Computed properties of Cd4At7Cl (P1)

This crystal was modelled from ZnAt2 (I-42d; itself a constructed crystal) by replacing Zn by Mg, then replacing Mg by Cd, then replacing 12.5% of the At by Cl in an ordered pattern.

The geometry is from PBEsol (620 eV cutoff). Values from the hybrid HSE06 and the machine-learned potential PET-MAD-S 1.6 follow a separate relaxation.

Computing times, on virtual CPUs of a shared Intel Xeon server
Method | k-points | One run
PBEsol | 4×4×3 | 3.4 min on 4 CPUs
r2SCAN | 4×4×3 | 1.7 min on 4 CPUs
HSE06 | 3×3×2 | 5.9 min on 8 CPUs
PET-MAD-S 1.6 | n/a | under 1 s on 1 CPU
One run is the wall time to compute the 12-atom cell from scratch, at fixed geometry with those k-points, plus any analysis of its bands, orbitals and charges, which differs between methods. Semilocal runs correct the energies, forces and stresses of HSE06 for a coarse k-mesh, and a single run's time leaves them out.

Spin-orbit coupling splits the 6p bands of At by 2 eV or more, so the gaps, masses and densities of states of a method without it are rough. The HSE06 k-mesh is coarse, which can put its gap about 0.05 eV off.

Property | PBEsol | HSE06 | PET-MAD-S 1.6
Band gap (eV) | 1.43 | 2.63 | n/a
Formation energy (eV/atom) | −0.639 | −0.977 | −0.782
Volume per atom (Å³) | 42.18 | 47.87 | 42.73
Bulk modulus (GPa) | n/a | n/a | 11
Harmonic-mean electron mass (m_e) | 0.182 | 0.272 | n/a

In PBEsol the gap is direct in this ordered cell; the valence edge is mainly At p; the conduction edge is mainly Cd s and At p.

At 0 K, r2SCAN in a DFT program finds no imaginary vibration at the zone centre. Its PBEsol energy of mixing from CdAt2 and CdCl2 in the I-42d structure is +5 meV/atom.

The crystal is triclinic (P1). Its primitive cell in POSCAR format:
Cd4At7Cl
1.0
-3.1315 -3.2578 -6.1071
-3.2237 -3.238 6.1444
-6.3604 6.5011 0.0577
Cd Cl At
4 1 7
Direct
0.4874 0.9971 0.2443
0.0107 0.5049 0.7494
0.0041 0.9995 0.003
0.5035 0.505 0.4976
0.3499 0.1071 0.0219
0.8972 0.6444 0.481
0.4041 0.6504 0.7647
0.8804 0.1491 0.2574
0.8641 0.6098 0.013
0.361 0.1136 0.5119
0.3597 0.606 0.2252
0.878 0.1131 0.7307